Relaxed structures from a DFT study of these cases:
- Ti on Ga's site with added H near the interface of amorphous HfO2 on amorphous InGa3Zn2O8
- Ti on Ga's site near the interface of amorphous HfO2 on amorphous InGa3Zn2O8

They can include metastable forms and reference structures, such as a clean host or a free molecule. Learned potentials proposed many of the starting structures, and made any amorphous part.

A periodic cell (Ga29Hf40In10O160TiZn20, charge +1), relaxed in r2SCAN:
260
Lattice="11 0 0 0 11 0 0 0 25.96" pbc="T T T"
Ga 0.87 4.842 0.194
O 0.628 1.326 0.372
Ga 1.821 9.348 0.545
O 4.524 5.733 0.718
O 4.299 10.983 0.658
O 0.569 8.021 0.791
O 10.273 5.83 0.947
O 3.465 8.453 0.903
Zn 4.774 1.887 0.982
In 9.736 2.435 1.092
O 7.687 9.957 1.322
Zn 7.281 0.851 1.725
O 1.839 5.498 1.679
O 7.191 5.864 1.705
Zn 7.089 7.966 1.79
In 9.777 9.818 1.838
O 1.028 10.35 1.926
Ga 1.403 1.287 2.119
O 6.221 2.619 2.144
Zn 5.721 4.574 2.075
Ga 4.508 9.769 2.092
O 3.158 2.021 2.166
Ga 0.513 6.768 2.266
O 9.048 7.785 2.337
O 0.59 3.027 2.382
O 9.329 0.861 2.477
Ga 8.904 5.604 2.533
In 3.472 6.762 2.451
O 8.902 3.718 2.555
Zn 2.637 3.834 2.692
O 5.238 8.072 2.851
O 5.777 0.053 2.998
O 1.714 7.849 3.156
O 4.251 4.9 3.366
O 3.34 10.161 3.467
Zn 7.556 2.878 3.625
O 10.599 5.79 3.56
Zn 4.06 1.006 3.686
Ga 1.498 9.657 3.723
Ga 0.175 4.063 3.891
O 1.173 0.75 4.046
O 10.306 9.642 3.993
O 8.178 6.045 4.29
In 10.088 0.802 4.508
In 9.064 7.943 4.503
Ga 6.753 10.661 4.491
O 1.915 4.255 4.562
Ga 5.462 7.877 4.7
O 7.105 8.892 4.695
O 3.484 6.892 4.882
O 8.032 0.981 4.958
O 10.269 2.961 5.054
O 6.652 3.557 5.127
Ga 3.483 5.038 5.152
O 3.706 1.962 5.255
Ga 7.245 5.198 5.585
O 1.615 9.33 5.589
O 5.908 6.437 5.717
O 5.885 0.268 6
In 1.913 1.237 5.981
Ga 2.765 8.04 6.105
Zn 5.113 2.856 6.15
O 4.583 8.716 6.327
O 9.703 7.911 6.478
O 10.822 0.327 6.557
Zn 10.993 9.317 6.67
Ga 7.478 1.135 6.787
Ga 10.491 3.414 6.823
O 4.118 4.483 6.811
Ga 4.744 10.399 7.12
O 1.098 2.634 7.312
O 7.923 5.232 7.331
O 10.533 5.16 7.289
O 3.028 0.029 7.387
Zn 5.673 7.284 7.385
O 9.136 2.345 7.624
O 6.349 2.35 7.611
Ga 9.133 6.636 7.707
O 2.042 7.502 7.71
O 8.328 10.789 7.812
Ga 9.962 0.633 8.223
Zn 0.831 6.032 8.305
O 7.379 7.681 8.283
O 5.783 10.447 8.629
In 7.744 3.639 8.721
Ga 4.266 4.648 8.697
O 0.355 9.836 8.685
O 4.57 6.645 8.839
Ga 2.187 10.263 8.848
Ga 7.435 9.464 8.874
Zn 1.879 2.466 8.971
Zn 5.513 1.538 9.215
O 3.82 2.869 9.22
O 10.223 6.955 9.221
O 2.424 5.435 9.445
Ga 2.899 7.399 9.413
O 3.523 9.174 9.503
O 6.031 4.622 9.594
O 2.033 0.663 9.998
Ga 10.671 8.609 9.987
O 9.97 1.03 10.076
O 7.24 2.057 10.117
In 6.341 6.66 10.123
O 8.902 9.4 10.164
O 6.398 8.848 10.517
O 8.859 4.231 10.623
O 1.42 7.847 10.584
O 1.214 2.98 10.743
Ga 4.836 9.9 10.68
O 4.917 0.719 10.854
Ga 8.351 0.895 11.01
Zn 0.542 0.281 11.11
Ga 1.905 4.695 11.058
O 8.143 6.884 11.202
In 3.338 1.957 11.259
Zn 7.232 3.408 11.618
O 0.246 5.198 11.608
Ti 9.419 5.698 11.664
Ga 7.914 8.851 11.703
O 5.101 6.662 11.812
O 3.409 4.001 11.853
O 10.998 9.503 11.855
In 10.393 2.96 11.999
O 7.672 10.709 12.257
O 4.411 9.297 12.359
O 8.445 2.074 12.524
Ga 4.691 5.079 12.508
Ga 1.104 8.006 12.457
O 0.048 1.117 12.794
O 2.113 6.385 12.941
O 2.877 0.923 12.969
O 6.138 4.051 12.965
O 10.418 7.152 13.02
Zn 5.66 8.038 13.15
O 9.358 4.718 13.26
O 7.575 8.237 13.39
Zn 10.226 10.37 13.431
O 0.799 3.44 13.686
Zn 3.455 10.156 13.668
Hf 0.449 5.417 13.814
Hf 7.401 0.844 14.086
O 1.959 8.64 14.105
Hf 1.551 1.589 14.276
O 4.304 5.352 14.353
Zn 8.866 7.323 14.499
Hf 3.153 7.007 14.736
O 5.77 2.05 14.758
O 8.84 10.695 14.797
O 4.877 8.055 14.939
O 0.422 10.758 14.98
Hf 5.638 4.042 15.05
O 6.047 10.635 15.232
O 8.599 2.245 15.251
O 1.724 5.643 15.392
O 10.13 5.915 15.427
O 3.074 2.525 15.471
O 7.253 5.111 15.522
O 3.086 10.756 15.476
Hf 9.047 4.186 15.774
O 0.567 1.924 16.039
Hf 4.585 1.002 16.116
O 7.946 7.856 16.15
Hf 9.901 0.852 16.166
Hf 1.443 9.485 16.213
Hf 6.168 8.889 16.399
O 2.643 7.752 16.61
O 10.923 8.065 16.671
O 5.385 3.98 17.037
O 10.933 4.1 16.952
Hf 0.671 6.18 17.058
Hf 1.879 3.013 17.175
O 5.446 7.219 17.514
O 10.2 10.374 17.515
O 5.949 1.236 17.601
O 8.435 4.312 17.619
Hf 9.111 8.498 17.749
Hf 6.792 5.677 17.793
O 9.469 1.813 17.923
O 3.493 1.873 17.886
O 7.5 9.747 17.858
O 4.921 9.756 17.852
O 2.131 10.143 17.905
O 2.148 4.875 18.019
Hf 3.649 8.137 18.441
O 1.05 1.914 18.686
O 8.201 6.864 18.676
Hf 5.283 2.862 18.811
O 10.719 5.768 18.847
Hf 10.089 3.639 18.874
O 1.629 7.554 18.987
Hf 6.398 10.966 19.218
Hf 10.052 0.416 19.302
Hf 2.657 0.541 19.349
O 6.038 4.817 19.393
O 10.111 8.445 19.54
O 3.82 6.504 19.672
O 6.919 2.113 19.793
Hf 1.766 5.67 19.929
O 4.63 0.946 19.982
O 3.26 9.454 20.086
O 8.339 10.81 20.125
O 8.818 4.509 20.164
O 0.77 10.806 20.19
O 0.672 3.973 20.346
O 4.182 3.45 20.425
Hf 9.446 6.477 20.427
O 9.84 2.096 20.483
Hf 0.938 8.787 20.534
O 6.132 9.74 20.912
O 2.369 1.628 21.163
Hf 4.736 5.335 21.17
Hf 7.655 3.243 21.299
O 0.391 6.798 21.254
O 8.063 7.676 21.312
Hf 0.56 2.329 21.531
O 2.653 5.595 21.739
Hf 8.091 9.616 21.818
O 6.64 4.888 21.947
Hf 4.365 9.047 21.866
O 10.261 9.489 21.92
Hf 4.221 2.024 22.017
O 5.3 7.178 22.012
O 2.279 8.435 22.136
O 9.129 5.653 22.406
O 6.242 2.137 22.494
O 4.23 10.966 22.515
O 4.25 3.983 22.895
Hf 7.24 6.651 22.93
O 8.71 2.808 22.966
O 0.478 3.49 23.133
Hf 1.631 6.757 23.084
O 0.424 0.941 23.22
O 7.216 8.683 23.492
O 8.665 10.754 23.491
Hf 10.657 10.16 23.742
Hf 9.643 4.401 23.898
O 0.309 8.202 23.943
O 3.176 1.719 24.019
O 4.285 8.922 24.008
Hf 7.112 2.188 24.41
O 3.111 6.362 24.394
O 0.319 5.791 24.512
O 5.81 5.954 24.453
Hf 3.926 10.861 24.556
O 6.072 0.299 24.675
Hf 1.268 2.18 24.66
O 8.519 6.498 24.683
Hf 4.146 4.475 24.791
O 1.926 10.289 24.945
O 8.027 3.91 25.086
Hf 7.496 9.953 25.157
Hf 4.647 7.452 25.349
O 5.423 2.992 25.395
Hf 10.195 7.359 25.395
O 10.676 3.493 25.526
O 2.333 3.822 25.47
O 9.603 9.405 25.513
Zn 7.206 5.482 25.809
O 8.208 1.259 25.887
O 6.312 8.365 25.956

A periodic cell (Ga29Hf40In10O160TiZn20, charge +1), relaxed in r2SCAN:
260
Lattice="11 0 0 0 11 0 0 0 25.96" pbc="T T T"
O 6.267 8.391 0.008
Ga 0.865 4.834 0.188
O 0.628 1.322 0.385
Ga 1.803 9.354 0.548
O 4.509 5.726 0.738
O 4.268 10.976 0.663
O 0.491 8.08 0.846
O 10.27 5.824 0.949
O 3.432 8.442 0.911
Zn 4.766 1.873 0.98
In 9.742 2.423 1.09
O 7.697 9.951 1.314
Zn 7.281 0.839 1.7
O 1.822 5.5 1.679
O 7.173 5.842 1.7
Zn 7.073 7.954 1.769
In 9.792 9.795 1.808
O 1.054 10.364 1.947
Ga 1.408 1.282 2.13
O 6.216 2.607 2.133
Zn 5.696 4.559 2.057
Ga 4.491 9.754 2.086
O 3.16 2.014 2.182
Ga 0.502 6.769 2.271
O 9.018 7.768 2.323
O 0.595 3.023 2.386
O 9.342 0.842 2.463
Ga 8.892 5.599 2.509
In 3.461 6.749 2.454
O 8.906 3.711 2.556
Zn 2.62 3.827 2.7
O 5.224 8.058 2.852
O 5.766 0.041 2.97
O 1.708 7.841 3.166
O 4.233 4.876 3.378
O 3.352 10.139 3.495
Zn 7.543 2.857 3.602
O 10.582 5.794 3.563
Zn 4.05 0.99 3.697
Ga 1.508 9.649 3.733
Ga 0.151 4.061 3.88
O 10.309 9.622 3.978
O 1.174 0.744 4.075
O 8.163 6.04 4.269
Ga 6.742 10.62 4.446
In 10.082 0.778 4.486
In 9.054 7.937 4.468
O 1.883 4.25 4.582
Ga 5.439 7.857 4.701
O 7.092 8.857 4.696
O 8.018 0.936 4.928
O 3.463 6.875 4.871
O 10.233 2.946 5.026
O 6.611 3.52 5.104
Ga 3.458 5.028 5.158
O 3.677 1.952 5.263
Ga 7.198 5.172 5.51
O 1.619 9.313 5.604
O 5.875 6.407 5.711
O 5.863 0.202 5.963
In 1.896 1.246 6.019
Zn 5.05 2.887 6.147
Ga 2.746 8.003 6.109
O 4.561 8.662 6.342
O 9.72 7.895 6.444
O 10.803 0.314 6.554
Ga 7.439 1.069 6.741
Zn 0.003 9.31 6.669
Ga 10.427 3.371 6.792
O 4.06 4.507 6.85
Ga 4.729 10.353 7.096
O 7.934 5.171 7.231
O 1.035 2.636 7.339
O 10.53 5.123 7.29
O 3.036 0.022 7.406
Zn 5.635 7.206 7.403
O 6.276 2.272 7.554
O 9.061 2.295 7.553
Ga 9.121 6.583 7.568
O 2.034 7.386 7.696
O 8.297 10.733 7.791
Ga 9.914 0.623 8.19
Zn 1.001 5.793 8.184
O 7.386 7.6 8.253
In 7.627 3.585 8.595
O 5.757 10.345 8.614
O 0.403 9.807 8.661
Ga 4.187 4.645 8.779
Ga 7.439 9.387 8.839
O 4.53 6.642 8.888
Ga 2.198 10.347 8.902
Zn 1.746 2.652 9.053
Zn 5.447 1.49 9.153
O 3.753 2.85 9.17
O 10.162 6.889 9.188
Ga 2.826 7.371 9.44
O 6.003 4.609 9.59
O 2.364 5.434 9.599
O 3.43 9.159 9.596
O 1.951 0.784 9.989
O 9.919 0.974 10.023
Ga 10.733 8.712 10.028
O 7.17 2.048 10.054
O 8.941 9.288 10.139
In 6.304 6.64 10.175
O 8.851 4.202 10.303
O 6.442 8.808 10.494
Ti 9.564 5.825 10.629
O 1.31 7.791 10.598
Ga 4.864 9.86 10.662
O 4.864 0.682 10.773
O 1.055 3.184 10.767
Ga 8.323 0.957 10.988
Zn 0.491 0.437 11.151
In 3.347 1.97 11.219
O 8.19 6.776 11.186
Ga 1.855 4.79 11.443
Zn 7.145 3.424 11.5
O 3.541 3.998 11.71
O 10.948 5.363 11.72
Ga 7.942 8.891 11.703
O 5.097 6.668 11.868
O 0.097 9.59 11.853
In 10.311 3.099 12.129
O 7.678 10.729 12.202
O 8.387 2.15 12.447
O 4.551 9.36 12.388
Ga 4.737 5.051 12.535
Ga 1.156 8.027 12.495
O 0.002 1.237 12.845
O 2.108 6.291 12.811
O 2.833 0.921 12.929
O 6.252 4.119 12.959
Zn 5.713 8.04 13.198
O 1.258 3.69 13.347
O 7.628 8.214 13.34
O 10.615 7.42 13.436
Zn 10.406 10.369 13.493
Zn 3.495 10.203 13.643
O 9.704 4.223 13.825
Hf 0.262 5.528 13.915
O 2.139 8.604 14.041
Hf 7.414 0.799 14.106
Hf 1.588 1.899 14.134
O 4.317 5.242 14.376
Zn 8.947 7.468 14.552
O 5.736 2.025 14.705
Hf 3.203 6.928 14.727
O 8.939 10.671 14.725
O 4.943 7.942 14.969
Hf 5.762 4.018 15.053
O 0.569 10.807 15.058
O 8.474 2.133 15.324
O 6.15 10.614 15.264
O 1.681 5.671 15.383
O 3.038 2.438 15.502
O 3.322 10.572 15.53
O 7.347 5.064 15.596
O 10.086 5.952 15.637
O 0.394 2.207 15.76
Hf 9.149 4.081 15.837
Hf 9.951 0.848 16.11
Hf 4.61 0.993 16.124
O 7.966 7.901 16.147
Hf 1.582 9.459 16.172
Hf 6.176 8.863 16.446
O 2.727 7.682 16.605
O 0.013 8.112 16.705
O 5.412 3.933 17.023
O 10.97 4.124 17.072
Hf 0.703 6.212 17.11
Hf 1.834 2.997 17.165
O 10.132 10.382 17.496
O 5.958 1.201 17.611
O 5.489 7.182 17.552
O 8.442 4.265 17.73
Hf 9.147 8.493 17.748
Hf 6.857 5.624 17.815
O 9.524 1.834 17.877
O 3.503 1.872 17.89
O 4.947 9.71 17.929
O 7.502 9.695 17.907
O 2.152 10.106 17.898
O 2.198 4.828 18.025
Hf 3.696 8.074 18.452
O 1.049 1.788 18.564
O 8.245 6.845 18.679
Hf 5.283 2.837 18.808
Hf 10.065 3.645 18.918
O 10.756 5.764 18.916
O 1.661 7.508 18.982
Hf 6.415 10.938 19.227
Hf 10.073 0.416 19.255
Hf 2.681 0.503 19.329
O 6.079 4.763 19.421
O 10.143 8.437 19.546
O 3.845 6.455 19.685
O 6.924 2.09 19.794
Hf 1.788 5.618 19.939
O 4.635 0.93 19.991
O 3.257 9.418 20.094
O 8.367 10.804 20.122
O 0.776 10.788 20.181
O 0.735 3.897 20.329
O 8.861 4.526 20.277
O 4.189 3.438 20.433
O 9.863 2.08 20.458
Hf 9.466 6.501 20.458
Hf 0.972 8.772 20.521
O 6.139 9.741 20.928
O 2.367 1.601 21.135
Hf 4.747 5.316 21.19
Hf 7.615 3.248 21.288
O 0.414 6.786 21.273
O 8.054 7.683 21.319
Hf 0.56 2.279 21.536
O 2.665 5.585 21.758
Hf 8.101 9.626 21.811
Hf 4.372 9.039 21.871
O 10.272 9.462 21.934
Hf 4.214 2.005 22.005
O 6.645 4.896 21.984
O 5.294 7.174 22.021
O 2.284 8.433 22.152
O 6.231 2.132 22.502
O 9.143 5.723 22.491
O 4.232 10.957 22.522
O 8.713 2.794 22.929
O 4.247 3.964 22.904
Hf 7.235 6.676 22.953
O 0.488 3.467 23.128
Hf 1.63 6.758 23.085
O 0.428 0.926 23.229
O 7.172 8.713 23.479
O 8.666 10.754 23.489
Hf 10.662 10.143 23.744
Hf 9.669 4.357 23.858
O 3.172 1.709 24.02
O 0.331 8.196 23.975
O 4.264 8.913 24.017
Hf 7.106 2.196 24.405
O 3.094 6.345 24.415
O 0.306 5.78 24.516
O 5.785 5.954 24.466
Hf 3.923 10.853 24.558
O 6.068 0.307 24.698
Hf 1.272 2.162 24.669
Hf 4.138 4.468 24.789
O 8.447 6.628 24.75
O 8.027 3.94 25.031
O 1.913 10.294 24.95
Hf 7.49 9.944 25.143
O 5.425 2.996 25.406
Hf 10.183 7.347 25.396
Hf 4.623 7.446 25.356
O 10.671 3.483 25.523
O 2.328 3.807 25.481
O 9.598 9.413 25.501
Zn 7.202 5.482 25.799
O 8.211 1.288 25.886

A periodic cell (Ga29Hf40In10O160TiZn20, charge +1), relaxed in r2SCAN:
260
Lattice="11 0 0 0 11 0 0 0 25.96" pbc="T T T"
O 6.293 8.391 0.006
Ga 0.877 4.854 0.174
O 0.648 1.336 0.381
Ga 1.82 9.366 0.552
O 4.528 5.744 0.723
O 4.298 10.979 0.661
O 0.519 8.081 0.834
O 10.285 5.845 0.944
O 3.453 8.453 0.908
Zn 4.778 1.882 0.97
In 9.764 2.422 1.097
O 7.716 9.954 1.321
Zn 7.302 0.843 1.723
O 1.841 5.502 1.668
O 7.198 5.858 1.702
Zn 7.092 7.967 1.785
In 9.799 9.796 1.847
Zn 5.717 4.57 2.034
O 1.051 10.364 1.954
Ga 1.423 1.28 2.134
O 6.231 2.611 2.123
Ga 4.514 9.76 2.093
O 3.173 2.014 2.175
Ga 0.526 6.774 2.266
O 0.607 3.014 2.405
O 9.038 7.776 2.36
O 9.354 0.849 2.49
O 8.929 3.723 2.547
Ga 8.918 5.613 2.519
In 3.486 6.748 2.451
Zn 2.633 3.83 2.686
O 5.248 8.063 2.855
O 5.798 0.04 2.994
O 1.735 7.843 3.159
O 4.262 4.861 3.352
O 3.364 10.157 3.486
Zn 7.545 2.916 3.583
O 10.614 5.794 3.561
Zn 4.09 1.003 3.69
Ga 1.528 9.647 3.744
Ga 0.18 4.064 3.897
O 10.323 9.62 4.025
O 1.191 0.739 4.084
O 8.202 6.019 4.294
In 10.104 0.791 4.523
In 9.079 7.917 4.522
Ga 6.766 10.612 4.479
O 1.919 4.261 4.575
Ga 5.472 7.827 4.705
O 7.115 8.844 4.709
O 3.524 6.852 4.848
O 8.06 0.89 5
O 10.265 2.967 5.065
O 6.662 3.523 5.118
Ga 3.524 4.992 5.143
O 3.732 1.977 5.249
Ga 7.268 5.158 5.573
O 1.628 9.26 5.604
O 5.928 6.388 5.727
O 5.876 0.194 5.993
In 1.949 1.263 5.999
Ga 2.781 7.966 6.09
Zn 5.132 2.842 6.181
O 4.591 8.641 6.345
O 9.741 7.86 6.511
O 10.862 0.336 6.595
Zn 10.997 9.313 6.649
Ga 7.458 1.017 6.798
Ga 10.489 3.374 6.836
O 4.109 4.464 6.834
Ga 4.749 10.324 7.125
O 1.162 2.716 7.3
O 7.989 5.165 7.301
O 10.566 5.121 7.394
Zn 5.693 7.213 7.406
O 3.037 10.976 7.36
O 6.382 2.285 7.591
O 9.181 2.311 7.659
Ga 9.168 6.577 7.702
O 2.089 7.295 7.662
O 8.35 10.718 7.849
Zn 1.17 5.628 8.112
Ga 9.962 0.608 8.251
O 7.413 7.608 8.302
O 5.802 10.379 8.628
In 7.754 3.58 8.698
O 0.367 9.755 8.655
Ga 4.28 4.563 8.756
Ga 2.196 10.208 8.822
O 4.584 6.577 8.854
Ga 7.453 9.386 8.919
Zn 1.9 2.453 8.982
O 3.875 2.753 9.145
Zn 5.53 1.473 9.216
O 10.085 6.892 9.404
Ga 2.892 7.304 9.401
O 3.524 9.091 9.455
O 6.059 4.56 9.596
O 2.47 5.328 9.556
O 2.043 0.601 9.952
O 9.964 0.962 10.103
O 7.265 1.996 10.084
Ga 10.711 8.698 10.062
In 6.305 6.597 10.168
O 8.915 9.312 10.235
O 1.398 7.804 10.511
O 6.404 8.785 10.538
O 8.871 4.287 10.562
Ga 4.827 9.821 10.666
O 1.325 2.884 10.768
O 4.939 0.634 10.864
Ga 8.328 0.82 11.04
Ti 9.65 5.999 10.992
Zn 0.605 0.373 11.163
In 3.36 1.874 11.243
Ga 1.966 4.602 11.322
O 8.066 6.8 11.285
Zn 7.248 3.414 11.54
O 0.157 4.973 11.542
O 3.633 3.907 11.712
O 5.06 6.623 11.844
Ga 7.896 8.756 11.797
In 10.29 3.002 11.948
O 0.124 9.533 11.885
O 4.344 9.23 12.335
O 7.661 10.605 12.269
Ga 1.17 7.922 12.383
O 8.331 2.019 12.507
Ga 4.754 5.017 12.546
O 10.437 7.019 12.629
O 10.94 1.192 12.794
O 2.154 6.248 12.791
O 2.733 0.826 12.92
O 6.274 4.088 12.952
Zn 5.599 8.008 13.175
O 1.315 3.6 13.375
O 7.52 8.119 13.485
Zn 10.327 10.378 13.466
Zn 3.385 10.123 13.63
O 9.717 4.151 13.686
Hf 0.319 5.398 13.742
Hf 7.349 0.796 14.09
Hf 1.49 1.803 14.139
O 1.913 8.496 14.068
O 4.347 5.208 14.397
O 5.636 2 14.72
Hf 3.141 6.87 14.707
Zn 8.398 6.862 14.654
O 8.884 10.677 14.735
Hf 5.843 3.999 15.009
O 4.853 7.933 14.967
O 0.519 10.877 15.076
O 6.067 10.59 15.242
O 8.352 2.146 15.333
O 1.649 5.603 15.335
O 7.467 5.105 15.361
O 10.103 5.952 15.414
O 2.905 2.29 15.542
O 3.249 10.481 15.505
O 0.156 2.336 15.657
Hf 9.265 4.002 15.75
Hf 4.555 0.916 16.134
Hf 9.862 0.861 16.107
Hf 1.498 9.463 16.171
O 7.799 7.686 16.329
Hf 6.104 8.864 16.439
O 2.604 7.645 16.592
O 10.912 8.104 16.69
O 5.532 4.035 16.987
Hf 0.692 6.241 17.045
Hf 1.79 3.025 17.14
O 10.97 4.189 17.056
O 10.117 10.404 17.495
O 5.937 1.252 17.584
O 8.46 4.38 17.595
O 5.386 7.24 17.58
Hf 6.867 5.738 17.777
Hf 9.101 8.507 17.763
O 7.468 9.745 17.844
O 4.881 9.801 17.847
O 9.464 1.882 17.869
O 3.496 1.955 17.916
O 2.131 10.103 17.888
O 2.192 4.855 18.002
Hf 3.625 8.13 18.431
O 1.007 1.772 18.476
Hf 5.298 2.916 18.756
O 8.211 6.899 18.77
Hf 10.015 3.701 18.884
O 10.733 5.817 18.878
O 1.62 7.559 18.977
Hf 6.408 0 19.206
Hf 10.068 0.461 19.239
Hf 2.682 0.533 19.313
O 6.048 4.877 19.371
O 10.114 8.487 19.541
O 3.793 6.521 19.689
O 6.917 2.152 19.768
Hf 1.763 5.662 19.909
O 4.638 0.948 19.98
O 3.252 9.471 20.079
O 8.355 10.841 20.101
O 8.807 4.56 20.215
O 0.771 10.838 20.173
O 0.704 3.924 20.274
O 9.847 2.125 20.446
O 4.234 3.466 20.414
Hf 9.458 6.523 20.456
Hf 0.943 8.814 20.522
O 6.141 9.767 20.902
O 2.365 1.663 21.092
Hf 4.741 5.356 21.15
Hf 7.621 3.268 21.297
O 0.404 6.82 21.263
O 8.077 7.717 21.344
Hf 0.551 2.324 21.521
O 2.641 5.582 21.732
Hf 8.094 9.66 21.805
Hf 4.372 9.065 21.853
O 10.275 9.502 21.924
Hf 4.223 2.031 21.98
O 6.638 4.918 21.956
O 5.301 7.2 22.008
O 2.291 8.449 22.128
O 6.239 2.147 22.493
O 9.133 5.699 22.451
O 4.229 10.981 22.508
O 8.716 2.815 22.938
O 4.25 3.986 22.882
Hf 7.235 6.689 22.941
O 0.481 3.495 23.117
Hf 1.642 6.772 23.066
O 0.438 0.948 23.214
O 7.184 8.731 23.482
O 8.671 10.779 23.488
Hf 10.666 10.169 23.74
Hf 9.659 4.391 23.874
O 3.175 1.727 24.006
O 0.337 8.218 23.956
O 4.279 8.936 24.004
Hf 7.117 2.202 24.407
O 3.112 6.367 24.392
O 0.319 5.801 24.503
O 5.801 5.972 24.456
Hf 3.934 10.875 24.55
O 6.078 0.319 24.688
Hf 1.279 2.183 24.659
O 8.486 6.597 24.716
Hf 4.151 4.485 24.768
O 8.025 3.946 25.045
O 1.93 10.308 24.954
Hf 7.502 9.958 25.149
Hf 4.638 7.467 25.347
O 5.428 3.006 25.393
Hf 10.202 7.37 25.387
O 10.68 3.499 25.524
O 2.337 3.83 25.459
O 9.605 9.421 25.497
Zn 7.214 5.507 25.799
O 8.22 1.292 25.894
